Relaxed point defects in ScInO3 (R-3)

Each is one defect in a periodic cell, named by the atoms that it adds and removes. Nearby atoms may have rearranged, and its site needn't be the most stable one. Unless it was free, the lattice is the bulk crystal's, which may come from another functional.

O in place of one Sc atom (In12O37Sc11, charge -5), loosely relaxed in r2SCAN:
60
Lattice="-2.7092 7.8207 -4.8025 -5.4183 6.2565 4.8025 5.4183 6.2565 4.8025" pbc="T T T"
Sc -0.426 9.277 -2.024
O -2.6 9.551 -1.839
O 0.738 11.045 -1.343
O -1.881 6.279 -1.153
O -4.727 11.128 -1.211
In -0.006 6.186 -0.301
In -2.662 10.938 -0.315
O -0.954 9.258 -0.088
In -2.689 7.871 0.026
In -0.014 2.968 0.403
In -5.491 12.498 0.364
In 0.063 12.581 0.364
O 1.93 12.178 1.064
O -3.82 6.224 1.219
O 1.612 6.166 1.225
O -3.552 9.548 1.217
O 1.816 9.471 1.192
O -6.513 10.845 1.172
O -3.523 12.363 1.227
O -6.119 14.271 1.172
O -0.886 14.28 1.175
O -0.802 4.713 1.289
O -0.926 7.371 1.377
O -1.111 11.187 1.443
Sc -0.167 9.313 1.807
Sc 2.721 4.616 2.092
Sc -2.733 4.68 2.074
Sc -5.44 9.364 2.087
Sc -2.727 14.137 2.097
Sc 2.657 11.064 2.597
Sc 0.423 15.577 2.57
Sc -0.029 6.176 2.731
Sc -2.74 10.96 2.703
O 3.521 6.049 3.46
O -4.609 7.941 3.532
O 0.74 7.942 3.468
O -1.65 9.388 3.505
O 3.772 9.461 3.462
O 0.82 10.741 3.525
O -4.36 14.04 3.534
O -1.838 15.42 3.547
O 1.14 4.721 3.605
O -1.87 6.01 3.591
O -4.593 10.706 3.59
O -2.008 12.628 3.648
O 0.928 14.025 3.677
In 2.646 7.85 4.285
In -2.758 17.124 4.339
In -2.67 7.775 4.466
In -0.044 12.445 4.453
In 0.027 9.373 5.038
In -2.736 14.052 5.122
O 4.156 7.692 5.65
O -0.997 7.801 5.943
O -3.466 9.237 5.955
O 1.936 9.285 5.956
O -0.848 11.087 5.987
O -0.836 13.902 6.074
Sc 0.006 12.511 7.5
O 1.042 10.963 8.317

O in place of one Sc atom (In12O37Sc11, charge +2, atomic moments summing to 0.8 μB), loosely relaxed in r2SCAN:
60
Lattice="-2.7092 7.8207 -4.8025 -5.4183 6.2565 4.8025 5.4183 6.2565 4.8025" pbc="T T T"
O -3.328 9.08 -3.488
O -2.556 8.02 -3.168
O -4.649 11.048 -1.272
O 0.784 11.117 -1.252
O -1.909 6.309 -1.078
O -1.732 9.305 -1.01
In 0.017 6.309 -0.338
In -2.761 10.997 -0.339
In 0.087 3.215 0.278
In -2.73 7.796 0.262
In -5.447 12.441 0.307
In -0.062 12.538 0.314
O 1.609 6.249 1.226
O -3.539 9.577 1.243
O 1.871 9.582 1.228
O -6.522 10.914 1.246
O -1.115 10.946 1.224
O -3.544 12.401 1.212
O -0.797 14.297 1.207
O -6.669 14.359 1.229
O -3.89 15.56 1.175
O -0.82 4.823 1.279
O -3.811 6.203 1.274
O -0.816 7.669 1.273
O 1.782 12.094 1.264
Sc -5.392 9.368 2.047
Sc -2.713 4.655 2.053
Sc 2.707 4.725 2.078
Sc -0.014 9.402 2.088
Sc -2.731 14.084 2.07
Sc -0.056 6.248 2.698
Sc -2.728 10.973 2.695
Sc -5.408 15.724 2.728
Sc 2.769 10.976 2.816
Sc -0.014 15.551 2.754
O -4.588 10.811 3.546
O -4.335 14.152 3.535
O -1.879 15.453 3.544
O 1.084 4.749 3.565
O -1.93 6.05 3.637
O 3.57 6.083 3.618
O -4.613 7.983 3.576
O 0.696 7.959 3.578
O 3.84 9.366 3.644
O -1.586 9.512 3.579
O 0.87 10.726 3.62
O -1.94 12.679 3.556
O -1.626 18.781 3.612
O 0.966 14.152 3.774
In 2.619 7.81 4.33
In -2.659 7.909 4.318
In -2.709 17.164 4.433
In -0.018 12.451 4.473
In -2.704 14.079 5.132
In 0.017 9.366 5.183
O -3.458 9.247 6.01
O 2.025 9.159 5.993
O -0.823 11.1 6.061
O -0.819 13.907 6.072
Sc 0.034 12.51 7.526

O in place of one Sc atom (In12O37Sc11, charge -2, atomic moments summing to 0.9 μB), loosely relaxed in r2SCAN:
60
Lattice="-2.7092 7.8207 -4.8025 -5.4183 6.2565 4.8025 5.4183 6.2565 4.8025" pbc="T T T"
O -3.016 8.239 -3.686
Sc -0.145 9.31 -2.125
O 0.73 11.063 -1.275
O -4.653 11.084 -1.218
O -1.913 6.276 -1.051
O -1.804 9.316 -1.062
In 0.008 6.283 -0.334
In -2.723 10.996 -0.324
In -2.727 7.832 0.163
In 0.051 3.2 0.266
In -5.463 12.498 0.36
In 0.001 12.538 0.383
O -1.095 1.594 1.215
O 1.612 6.179 1.224
O -0.794 7.678 1.248
O -6.513 10.882 1.21
O 1.844 12.138 1.166
O -3.488 12.383 1.229
O -6.032 14.291 1.158
O -0.833 14.297 1.233
O -3.728 15.651 1.232
O -0.809 4.82 1.28
O -3.811 6.24 1.283
O 1.856 9.47 1.252
O -3.548 9.571 1.25
O -1.096 10.958 1.295
Sc -2.712 4.702 2.087
Sc 2.711 4.656 2.138
Sc -5.422 9.37 2.056
Sc -0.007 9.391 2.079
Sc -2.736 14.105 2.098
Sc -0.014 6.256 2.685
Sc -2.706 10.945 2.698
Sc 2.703 11.085 2.676
Sc 0.013 15.581 2.771
O -1.85 6.051 3.542
O -4.581 10.807 3.544
O 1.095 4.775 3.616
O 3.52 6.099 3.584
O -4.616 8.008 3.57
O 0.739 7.966 3.57
O -1.619 9.439 3.599
O 3.812 9.437 3.569
O 0.839 10.757 3.614
O -1.952 12.655 3.601
O -4.326 14.121 3.577
O -1.876 15.454 3.586
O 0.913 14.156 3.77
In -2.661 7.805 4.441
In 2.662 7.865 4.374
In -2.777 17.165 4.434
In -0.023 12.483 4.519
In 0.027 9.407 5.174
In -2.714 14.047 5.166
O 1.993 9.231 6.003
O -3.505 9.255 6.016
O -0.841 11.126 6.074
O -0.833 13.9 6.119
Sc 0.014 12.527 7.596
O 1.079 10.945 8.361

O in place of one Sc atom (In12O37Sc11, charge -4, atomic moments summing to 0.9 μB), loosely relaxed in r2SCAN:
60
Lattice="-2.7092 7.8207 -4.8025 -5.4183 6.2565 4.8025 5.4183 6.2565 4.8025" pbc="T T T"
Sc -0.265 9.274 -2.11
O -2.373 9.586 -1.897
O 0.748 11.053 -1.34
O -4.705 11.085 -1.21
O -1.906 6.252 -1.117
In -0.01 6.192 -0.31
In -2.693 10.948 -0.321
O -1.081 9.199 -0.233
In -2.711 7.798 0.115
In 0.005 3.004 0.375
In -5.496 12.485 0.355
In 0.056 12.565 0.36
O -1.266 1.56 1.052
O 1.916 12.182 1.087
O -6.109 14.268 1.141
O -3.812 6.21 1.228
O 1.616 6.164 1.222
O -3.55 9.543 1.209
O 1.795 9.465 1.167
O -6.526 10.834 1.168
O -3.53 12.353 1.224
O -0.901 14.268 1.18
O -0.79 4.741 1.286
O -0.875 7.428 1.369
O -1.12 11.135 1.391
Sc -0.157 9.329 1.821
Sc 2.72 4.622 2.089
Sc -2.709 4.666 2.068
Sc -5.444 9.357 2.081
Sc -2.753 14.104 2.084
Sc 2.654 11.056 2.604
Sc 0.157 15.567 2.627
Sc 0.002 6.198 2.732
Sc -2.74 10.95 2.702
O 3.532 6.071 3.512
O -4.63 7.933 3.534
O 0.765 7.953 3.496
O -1.641 9.375 3.483
O 3.776 9.445 3.482
O 0.8 10.744 3.509
O -4.342 14.033 3.536
O -1.855 15.424 3.536
O 1.135 4.715 3.605
O -1.854 5.999 3.569
O -4.597 10.718 3.568
O -1.988 12.631 3.619
O 0.94 14.101 3.714
In -2.677 7.765 4.421
In 2.678 7.858 4.358
In -0.032 12.461 4.438
In -2.763 17.138 4.36
In -0.006 9.372 5.041
In -2.731 14.038 5.129
O -3.427 9.263 5.9
O -1.035 7.799 5.976
O 1.882 9.28 5.98
O -0.851 11.104 5.986
O -0.832 13.895 6.066
Sc 0.001 12.492 7.502
O 1.061 10.947 8.316

O in place of one In atom (In11O37Sc12, charge +1, atomic moments summing to 1.7 μB), loosely relaxed in r2SCAN:
60
Lattice="-2.7092 7.8207 -4.8025 -5.4183 6.2565 4.8025 5.4183 6.2565 4.8025" pbc="T T T"
O -3.828 9.333 -3.61
Sc -2.693 7.826 -2.516
O -1.854 6.3 -1.379
O -1.806 9.286 -1.36
O 0.793 11.15 -1.295
O -4.627 11.062 -1.244
In -0.046 6.196 -0.415
In -2.663 10.875 -0.4
In 0.021 3.071 0.369
In -5.461 12.499 0.387
In 0.021 12.528 0.369
O -2.506 7.62 0.929
O -6.536 10.843 1.139
O -0.792 4.848 1.244
O 1.524 6.272 1.225
O -3.24 6.521 1.241
O 1.797 9.561 1.19
O -3.668 9.824 1.2
O -1.101 10.936 1.243
O -3.529 12.277 1.241
O 1.955 12.372 1.172
O -6.255 14.274 1.193
O -0.917 14.268 1.164
O -3.777 15.596 1.195
O -1.165 7.576 1.296
Sc -5.507 9.367 2.125
Sc -0.006 9.487 2.143
Sc -2.743 14.064 2.089
Sc -2.592 4.578 2.175
Sc 2.701 10.967 2.645
Sc -0.02 15.594 2.673
Sc -5.412 15.655 2.675
Sc 0.042 6.178 2.781
Sc -2.717 10.969 2.776
O 3.495 6.109 3.549
O -4.603 7.96 3.508
O 0.737 7.983 3.506
O 3.785 9.413 3.54
O 0.994 14.086 3.454
O -1.916 15.443 3.541
O 1.124 4.704 3.575
O -1.821 6.021 3.617
O -1.628 9.419 3.564
O -4.588 10.717 3.593
O 0.819 10.806 3.577
O -1.98 12.67 3.597
O -4.376 14.095 3.59
In -2.695 7.784 4.438
In 2.668 7.855 4.445
In -0.018 12.591 4.393
In -2.717 17.22 4.394
In -0.015 9.399 5.169
In -2.742 14.094 5.15
O -3.426 9.286 5.957
O 1.924 9.278 5.996
O -0.736 11.218 6.015
O -0.754 13.895 6.026
Sc -2.706 10.959 6.859
Sc -0.098 12.53 7.607
O 1.113 11.017 8.286

O in place of one In atom (In11O37Sc12, charge -1), loosely relaxed in r2SCAN:
60
Lattice="-2.7092 7.8207 -4.8025 -5.4183 6.2565 4.8025 5.4183 6.2565 4.8025" pbc="T T T"
O -3.826 9.375 -3.603
Sc -2.719 7.843 -2.524
O -1.885 6.322 -1.406
O -1.814 9.324 -1.406
O 0.759 11.117 -1.258
O -4.634 11.073 -1.188
In -2.674 10.873 -0.384
In -0.138 6.322 -0.345
In 0.012 3.139 0.385
In -5.44 12.499 0.376
In -0.004 12.535 0.355
O -0.842 4.896 1.229
O 1.555 6.261 1.216
O 1.834 9.56 1.186
O -6.496 10.829 1.168
O -1.128 10.937 1.241
O 1.923 12.367 1.192
O -6.251 14.271 1.182
O -0.907 14.278 1.167
O -3.776 15.588 1.174
O -3.887 6.153 1.306
O -0.822 7.757 1.271
O -2.74 8.014 1.31
O -3.327 9.282 1.279
O -3.5 12.241 1.253
Sc -2.717 4.728 2.098
Sc 2.686 4.721 2.085
Sc -0.008 9.437 2.105
Sc -2.73 14.064 2.071
Sc -5.465 9.366 2.158
Sc -5.41 15.652 2.64
Sc 0 6.268 2.735
Sc 2.693 10.963 2.657
Sc -0.027 15.66 2.674
Sc -2.67 11.023 2.823
O 0.982 14.146 3.427
O 3.806 9.431 3.546
O -4.344 14.093 3.548
O -1.922 15.46 3.528
O 1.072 4.737 3.578
O -1.849 6.05 3.597
O 3.507 6.093 3.559
O -4.669 7.973 3.583
O 0.781 7.999 3.559
O -1.61 9.448 3.592
O -4.581 10.789 3.565
O 0.837 10.8 3.575
O -1.878 12.687 3.601
In -2.714 7.811 4.388
In 2.708 7.846 4.445
In -2.737 17.205 4.428
In 0.134 12.609 4.49
In -2.718 14.077 5.133
In -0.011 9.427 5.16
O -3.436 9.289 5.951
O 1.925 9.282 6.006
O -0.877 11.155 6.027
O -0.799 13.956 6.048
Sc -0.013 12.494 7.535
O 1.089 10.968 8.39

O in place of one In atom (In11O37Sc12, charge -3), loosely relaxed in r2SCAN:
60
Lattice="-2.7092 7.8207 -4.8025 -5.4183 6.2565 4.8025 5.4183 6.2565 4.8025" pbc="T T T"
O -3.796 9.394 -3.585
Sc -2.705 7.848 -2.527
O -1.864 6.334 -1.42
O -1.809 9.323 -1.397
O 0.807 11.108 -1.257
O -4.626 11.12 -1.223
In -0.122 6.362 -0.321
In -2.696 10.847 -0.324
In 0.009 12.542 0.328
In 0.018 3.164 0.357
In -5.398 12.512 0.401
O 1.686 6.213 1.219
O 1.869 9.569 1.181
O -6.508 10.883 1.167
O -1.08 10.956 1.218
O -3.46 12.434 1.229
O 1.929 12.386 1.191
O -6.244 14.285 1.184
O -0.867 14.292 1.165
O -0.799 4.889 1.254
O -0.575 7.658 1.281
O -3.631 9.774 1.279
O -3.397 6.735 1.849
Sc -0.047 9.368 2.038
Sc 2.725 4.704 2.085
Sc -5.369 9.391 2.073
Sc -2.712 14.119 2.062
Sc -2.629 4.772 2.155
Sc -5.408 15.671 2.638
Sc 0.066 6.307 2.709
Sc -2.772 10.964 2.694
Sc 2.7 10.956 2.665
Sc -0.001 15.706 2.663
O 0.985 14.145 3.393
O 3.6 6.1 3.545
O -1.625 9.43 3.544
O 0.801 10.791 3.499
O -1.962 12.708 3.538
O -4.332 14.145 3.545
O 1.115 4.703 3.572
O -4.699 8.016 3.627
O 0.835 8.011 3.587
O 3.792 9.455 3.552
O -4.616 10.85 3.61
O -1.872 15.489 3.551
O -1.723 6.053 3.707
In -0.015 12.601 4.281
In -2.71 7.811 4.376
In 2.768 7.844 4.44
In -2.701 17.236 4.436
In 0.032 9.444 5.115
In -2.718 14.085 5.129
O 1.512 12.011 5.677
O -1.058 7.837 5.994
O -3.431 9.282 5.955
O 1.951 9.277 6.021
O -0.901 11.146 5.96
O -0.734 13.932 5.961
Sc 0.08 12.517 7.393
O 1.112 11.001 8.365

O in place of one In atom (In11O37Sc12, charge -5), loosely relaxed in r2SCAN:
60
Lattice="-2.7092 7.8207 -4.8025 -5.4183 6.2565 4.8025 5.4183 6.2565 4.8025" pbc="T T T"
O -3.818 9.414 -3.549
Sc -2.688 7.742 -2.356
O -1.07 6.294 -2.311
O -1.795 9.277 -1.303
O 0.746 11.098 -1.205
O -4.654 11.15 -1.161
O -1.66 12.5 -1.185
O -2.77 6.271 -0.768
In -0.376 6.385 -0.365
In -2.749 10.817 -0.262
In 0.016 3.169 0.397
In -0.056 12.553 0.403
In -5.523 12.521 0.575
O -6.321 14.507 1.075
O 1.831 9.514 1.226
O -1.105 10.944 1.25
O 1.875 12.372 1.233
O -0.905 14.337 1.18
O -3.77 15.644 1.213
O -0.858 4.898 1.268
O 1.671 6.218 1.305
O -0.646 7.658 1.303
O -3.488 12.433 1.27
O -3.6 9.743 1.368
O -3.897 6.203 1.573
Sc 2.706 4.716 2.148
Sc -5.383 9.36 2.088
Sc -0.038 9.38 2.077
Sc -2.714 14.103 2.125
Sc -2.717 4.795 2.2
Sc -5.433 15.651 2.625
Sc 0.032 6.283 2.698
Sc 2.783 11.043 2.697
Sc -0.045 15.763 2.697
Sc -2.776 11.02 2.788
O 0.906 14.287 3.451
O -1.936 15.494 3.517
O 3.486 6.1 3.648
O -4.702 8.014 3.617
O 0.78 7.982 3.623
O -1.65 9.448 3.592
O 3.804 9.466 3.601
O 0.768 10.735 3.562
O -1.829 12.701 3.592
O -4.339 14.146 3.59
O -1.814 6.076 3.656
O -4.599 10.848 3.703
O -1.645 18.795 3.72
In -2.722 7.839 4.358
In 2.718 7.898 4.485
In 0.417 12.623 4.549
In -2.776 17.174 4.484
In -0.024 9.456 5.143
In -2.689 14.024 5.139
O -1.127 16.86 5.824
O -3.438 9.346 5.998
O 1.908 9.353 6.035
O -0.854 11.124 6.122
O -0.779 13.896 6.066
Sc -0.019 12.505 7.609

O in place of one In atom (In11O37Sc12, charge +2, atomic moments summing to 0.8 μB), loosely relaxed in r2SCAN:
60
Lattice="-2.7092 7.8207 -4.8025 -5.4183 6.2565 4.8025 5.4183 6.2565 4.8025" pbc="T T T"
O -3.81 9.332 -3.6
Sc -2.734 7.758 -2.623
O -1.873 9.385 -1.459
O -1.837 6.34 -1.409
O 0.798 11.139 -1.299
O -4.635 11.068 -1.235
In -0.04 6.189 -0.418
In -2.709 10.969 -0.352
In -0.01 3.089 0.353
In -5.472 12.506 0.399
In 0.014 12.513 0.359
O -2.508 7.631 0.886
O -6.529 10.837 1.146
O -0.81 4.874 1.229
O 1.528 6.269 1.225
O -3.231 6.564 1.243
O 1.806 9.569 1.198
O -3.624 9.743 1.213
O -1.111 10.912 1.221
O 1.955 12.357 1.154
O -6.256 14.283 1.198
O -0.898 14.259 1.167
O -3.778 15.593 1.209
O -1.188 7.625 1.296
O -3.535 12.284 1.263
Sc 2.709 4.714 2.061
Sc -5.494 9.352 2.118
Sc -2.706 14.049 2.092
Sc -2.604 4.59 2.178
Sc 0.005 9.484 2.153
Sc -5.31 15.641 2.644
Sc 2.717 10.953 2.657
Sc -0.008 15.596 2.684
Sc 0.032 6.187 2.773
Sc -2.712 10.968 2.794
O 1.023 14.076 3.435
O -4.611 7.953 3.518
O 0.725 7.984 3.511
O 3.784 9.401 3.546
O -1.903 15.43 3.546
O 1.12 4.714 3.573
O -1.818 6.01 3.632
O 3.484 6.102 3.557
O -1.637 9.425 3.605
O -4.575 10.704 3.595
O 0.826 10.809 3.577
O -1.969 12.672 3.595
O -4.381 14.101 3.612
In -2.703 7.774 4.421
In 2.651 7.849 4.444
In -0.005 12.594 4.393
In -2.705 17.203 4.386
In -0.01 9.402 5.175
In -2.731 14.093 5.164
O -3.499 9.243 6.045
O 1.931 9.27 6.001
O -0.744 11.212 6.019
O -0.747 13.886 6.026
Sc -0.108 12.523 7.609
O 1.11 11.02 8.295

O in place of one In atom (In11O37Sc12, charge -2, atomic moments summing to 0.9 μB), loosely relaxed in r2SCAN:
60
Lattice="-2.7092 7.8207 -4.8025 -5.4183 6.2565 4.8025 5.4183 6.2565 4.8025" pbc="T T T"
Sc -2.716 7.847 -2.528
O -1.865 6.317 -1.415
O -1.818 9.319 -1.402
O 0.818 11.124 -1.269
O -4.64 11.115 -1.22
In -0.117 6.348 -0.31
In -2.702 10.834 -0.323
In 0.024 3.153 0.35
In -5.403 12.532 0.403
In -0.014 12.532 0.354
O -3.468 5.881 0.519
O -1.096 1.567 1.203
O 1.703 6.207 1.234
O 1.855 9.569 1.186
O -6.517 10.896 1.158
O -1.095 10.939 1.221
O -3.468 12.445 1.225
O 1.924 12.385 1.181
O -6.249 14.293 1.194
O -0.88 14.302 1.173
O -0.788 4.863 1.28
O -0.596 7.625 1.292
O -3.627 9.771 1.275
O -3.507 6.626 1.666
Sc -0.06 9.353 2.04
Sc -5.373 9.408 2.059
Sc -2.724 14.122 2.078
Sc -2.611 4.709 2.169
Sc 2.687 10.933 2.648
Sc 0.074 6.284 2.723
Sc -2.778 10.973 2.695
Sc -5.41 15.668 2.658
Sc -0.013 15.684 2.675
O 0.968 14.133 3.398
O 3.79 9.434 3.547
O 0.793 10.791 3.508
O 1.133 4.688 3.568
O 3.534 6.112 3.578
O -4.65 7.995 3.594
O 0.805 8.01 3.598
O -1.628 9.452 3.57
O -4.624 10.831 3.611
O -1.969 12.706 3.552
O -4.338 14.143 3.559
O -1.872 15.488 3.567
O -1.772 6.065 3.656
In -0.031 12.597 4.316
In -2.684 7.821 4.41
In -2.696 17.245 4.426
In 2.721 7.875 4.471
In 0.019 9.448 5.115
In -2.719 14.09 5.143
O -1.059 7.845 6.002
O -3.423 9.291 5.955
O 1.934 9.305 6.039
O -0.743 11.218 6.023
O -0.731 13.92 5.995
Sc -2.685 10.948 6.883
Sc -0.074 12.564 7.577
O 1.1 11.047 8.354

O in place of one In atom (In11O37Sc12, charge -4, atomic moments summing to 0.9 μB), loosely relaxed in r2SCAN:
60
Lattice="-2.7092 7.8207 -4.8025 -5.4183 6.2565 4.8025 5.4183 6.2565 4.8025" pbc="T T T"
O -3.807 9.383 -3.54
Sc -2.709 7.782 -2.367
O -1.161 6.312 -2.176
O -1.81 9.298 -1.319
O -4.658 11.148 -1.175
O 0.752 11.103 -1.204
O -1.653 12.521 -1.173
O -2.572 6.279 -0.712
In -0.212 6.359 -0.297
In -2.748 10.839 -0.272
In 0.01 3.145 0.395
In -0.034 12.552 0.402
In -5.519 12.527 0.529
O -6.528 10.681 1.05
O -6.287 14.449 1.098
O 1.839 9.551 1.24
O -0.897 14.324 1.193
O -3.769 15.649 1.217
O -0.832 4.878 1.287
O 1.643 6.214 1.266
O -0.627 7.669 1.319
O -3.602 9.75 1.349
O -1.108 10.959 1.259
O -3.519 12.447 1.275
O 1.893 12.38 1.256
O -3.95 6.122 1.398
Sc 2.679 4.713 2.144
Sc -5.372 9.371 2.091
Sc -0.045 9.386 2.087
Sc -2.716 14.114 2.12
Sc -2.718 4.793 2.151
Sc -5.432 15.656 2.645
Sc 0.014 6.294 2.73
Sc 2.761 11.005 2.7
Sc -0.03 15.738 2.714
Sc -2.774 11.003 2.765
O 0.912 14.213 3.467
O -1.923 15.497 3.539
O -1.845 6.088 3.622
O 3.501 6.095 3.625
O -4.68 7.992 3.594
O 0.789 7.998 3.629
O -1.632 9.461 3.598
O 3.803 9.457 3.605
O 0.804 10.778 3.579
O -1.868 12.705 3.6
O -4.331 14.157 3.598
O -4.595 10.82 3.687
O -1.643 18.814 3.675
In -2.713 7.85 4.382
In 2.725 7.875 4.488
In 0.169 12.604 4.512
In -2.761 17.201 4.476
In -0.005 9.457 5.156
In -2.718 14.063 5.156
O -3.448 9.32 6.001
O 1.923 9.319 6.043
O -0.901 11.128 6.082
O -0.816 13.923 6.075
Sc -0.016 12.506 7.559

Sc in place of one O atom (In12O35Sc13, charge +1, atomic moments summing to 1.6 μB), loosely relaxed in r2SCAN:
60
Lattice="-2.7092 7.8207 -4.8025 -5.4183 6.2565 4.8025 5.4183 6.2565 4.8025" pbc="T T T"
O -3.861 9.294 -3.532
Sc -2.729 7.787 -2.714
O -1.853 9.168 -1.284
O -4.672 11.116 -1.274
O -1.969 6.394 -1.218
O 0.737 11.016 -1.183
In -2.711 10.935 -0.591
In -0.07 6.199 -0.365
In -2.716 7.802 0.347
In -5.44 12.487 0.329
In -0.003 12.54 0.53
In 0.143 3.066 0.662
O -3.633 9.557 1.06
O -1.059 10.835 1.061
O -3.456 12.432 1.073
O -0.914 4.972 1.235
O 1.682 6.112 1.194
O -3.847 6.203 1.2
O -0.765 7.697 1.212
O 1.878 9.555 1.248
O -6.515 10.9 1.239
O 1.932 12.325 1.245
O -6.254 14.208 1.272
O -0.868 14.265 1.284
O -3.762 15.588 1.294
Sc -2.744 4.698 2.07
Sc 0.023 9.384 2.094
Sc -2.711 14.059 2.114
Sc -5.443 9.352 2.159
Sc -2.72 10.945 2.25
Sc 2.72 4.75 2.533
Sc -0.08 6.289 2.709
Sc 2.727 10.919 2.735
Sc -5.363 15.516 2.738
Sc -0.025 15.629 2.741
O -4.675 7.924 3.499
O -1.644 9.524 3.479
O -4.466 10.835 3.454
O -1.928 6.104 3.563
O 0.788 7.969 3.572
O 3.849 9.468 3.637
O 0.831 10.756 3.582
O -1.979 12.505 3.589
O -4.329 14.04 3.608
O 1.079 14.089 3.556
O -1.894 15.408 3.613
O 1.049 4.838 3.684
O 3.611 6.112 3.713
In 0.009 12.516 4.435
In -2.768 7.803 4.474
In 2.741 7.882 4.481
In -2.715 17.185 4.469
Sc -2.786 10.795 4.782
In 0.017 9.341 5.165
In -2.728 14.082 5.189
O 1.912 9.225 6.046
O -0.981 11.089 5.979
O -0.809 13.903 6.025
Sc 0.01 12.52 7.494
O 1.052 10.959 8.364

Sc in place of one O atom (In12O35Sc13, charge +3), loosely relaxed in r2SCAN:
60
Lattice="-2.7092 7.8207 -4.8025 -5.4183 6.2565 4.8025 5.4183 6.2565 4.8025" pbc="T T T"
O -3.826 9.352 -3.52
Sc -2.733 7.797 -2.74
O -1.86 9.161 -1.285
O -4.686 11.117 -1.273
O -1.973 6.396 -1.223
O 0.727 11.022 -1.163
In -2.726 10.929 -0.657
In -0.095 6.202 -0.364
In -2.717 7.795 0.33
In -5.461 12.485 0.319
In 0.208 3.047 0.589
In -0.024 12.514 0.614
O -3.67 9.543 1.029
O -1.08 10.785 1.073
O -3.466 12.435 1.054
O -0.82 4.885 1.233
O 1.735 6.083 1.207
O -3.844 6.187 1.197
O -0.771 7.666 1.234
O -6.245 14.258 1.236
O -3.878 15.642 1.242
O 1.853 9.556 1.268
O -6.52 10.902 1.254
O 1.927 12.317 1.259
O -0.882 14.275 1.279
Sc -2.709 4.673 2.048
Sc -5.474 9.345 2.136
Sc 0.023 9.359 2.118
Sc -2.768 10.916 2.137
Sc -2.744 14.099 2.073
Sc 2.772 4.79 2.61
Sc -0.062 6.267 2.716
Sc 2.708 10.924 2.747
Sc -0.034 15.633 2.744
Sc -5.382 15.511 2.787
O -1.905 6.077 3.539
O -4.628 7.949 3.504
O -4.392 10.837 3.519
O -1.973 12.481 3.547
O 1.084 14.095 3.534
O 0.779 7.96 3.587
O -1.77 9.527 3.606
O 3.88 9.473 3.643
O 0.783 10.747 3.597
O -4.322 14.023 3.614
O -1.93 15.416 3.59
O 1.082 4.813 3.683
O 3.647 6.101 3.761
In -2.747 7.754 4.437
In 0.036 12.543 4.424
In 2.755 7.888 4.501
In -2.717 17.201 4.477
Sc -2.719 10.996 4.752
In 0.026 9.35 5.18
In -2.732 14.127 5.186
O 1.908 9.221 6.045
O -1.048 11.055 6.005
O -0.816 13.88 6.021
Sc 0.057 12.53 7.506
O 1.061 10.959 8.353

Sc in place of one O atom (In12O35Sc13, charge +5), loosely relaxed in r2SCAN:
60
Lattice="-2.7092 7.8207 -4.8025 -5.4183 6.2565 4.8025 5.4183 6.2565 4.8025" pbc="T T T"
Sc -2.788 7.811 -2.849
O 0.681 10.938 -1.42
O -1.902 6.451 -1.324
O -1.735 9.302 -1.349
O -4.658 11.1 -1.242
In 0.01 6.23 -0.418
In -2.773 10.995 -0.399
Sc -0.039 9.441 -0.116
In -2.738 7.816 0.144
In -0.208 3.161 0.175
In -5.432 12.553 0.276
In -0.051 12.577 0.39
O -6.439 14.264 0.97
O -0.805 4.91 1.149
O 1.653 9.573 1.12
O 1.891 12.341 1.118
O -1.104 1.588 1.194
O 1.625 6.261 1.174
O -0.792 7.891 1.199
O -1.003 10.815 1.158
O -6.556 10.938 1.155
O -3.499 12.343 1.213
O -0.833 14.29 1.222
O -3.451 9.468 1.307
O -3.677 6.422 1.419
Sc -2.69 4.673 2.045
Sc -5.456 9.428 1.977
Sc -5.375 15.465 2.046
Sc -2.657 14.072 2.063
Sc 2.788 4.899 2.187
Sc 0.039 9.462 2.56
Sc 2.724 11.02 2.632
Sc 0.061 6.238 2.666
Sc -2.756 11.017 2.699
Sc -0.024 15.662 2.713
In -2.722 7.812 3.266
O 3.713 9.408 3.427
O 1.132 4.707 3.521
O -1.786 6.023 3.498
O 1.09 14.106 3.51
O -4.513 14.231 3.489
O 3.542 6.093 3.59
O 0.736 7.937 3.631
O -4.721 8.057 3.586
O -4.582 10.741 3.576
O -1.963 12.689 3.559
O -1.921 15.458 3.567
O -1.672 9.535 3.731
O 0.922 10.827 3.733
In -2.7 17.259 4.333
In 2.659 7.855 4.448
In -0.03 12.559 4.463
In -2.663 14.113 5.155
In -0.018 9.398 5.377
O -1.009 7.69 5.9
O 1.949 9.233 6.031
O -0.756 13.937 6.002
O -0.821 11.194 6.072
Sc 0.011 12.553 7.539
O 1.103 10.991 8.278

Sc in place of one O atom (In12O35Sc13, charge -1), loosely relaxed in r2SCAN:
60
Lattice="-2.7092 7.8207 -4.8025 -5.4183 6.2565 4.8025 5.4183 6.2565 4.8025" pbc="T T T"
O -3.911 9.223 -3.438
Sc -2.701 7.792 -2.615
O -1.83 9.137 -1.202
O -4.617 11.066 -1.24
O -1.908 6.38 -1.145
In -2.63 10.963 -0.625
In -0.011 6.143 -0.322
In -2.687 7.77 0.411
In -5.46 12.404 0.377
In 0.022 2.994 0.629
In 0.102 12.579 0.632
O -0.985 10.839 0.996
O -3.568 9.551 1.105
O -3.436 12.445 1.08
O 1.696 6.044 1.227
O -3.826 6.158 1.23
O -0.949 5.031 1.281
O -0.75 7.719 1.308
O -6.476 10.85 1.302
O -6.237 14.164 1.333
O 1.903 9.499 1.353
O 1.985 12.35 1.423
O -0.852 14.237 1.369
O -3.646 15.564 1.494
Sc -2.738 4.658 2.118
Sc -5.404 9.321 2.163
Sc 0.053 9.415 2.163
Sc -2.648 10.996 2.241
Sc -2.68 14.025 2.216
Sc 2.749 4.963 2.619
Sc 2.786 10.912 2.724
Sc -5.356 15.482 2.71
Sc -0.118 6.284 2.755
Sc -0.024 15.59 2.842
O -4.724 7.857 3.424
O -4.347 10.857 3.418
O -1.506 9.834 3.465
O -1.907 5.977 3.615
O 0.755 7.951 3.647
O -1.981 12.499 3.636
O -1.609 18.766 3.609
O 3.858 9.428 3.665
O 0.941 10.733 3.67
O -4.304 14.012 3.713
O 1.092 14.055 3.655
O -1.843 15.381 3.713
O 1.097 4.929 3.77
O 3.707 6.184 3.863
In -3.02 17.185 4.281
In -2.797 7.719 4.414
In -0.006 12.446 4.459
In 2.7 7.902 4.563
Sc -2.88 10.456 4.895
In -0.038 9.299 5.223
In -2.706 14.065 5.226
O -1.009 11.09 6.007
O -0.8 13.858 6.044
O 1.883 9.194 6.115
O -2.988 9.456 6.828
Sc 0.049 12.472 7.506
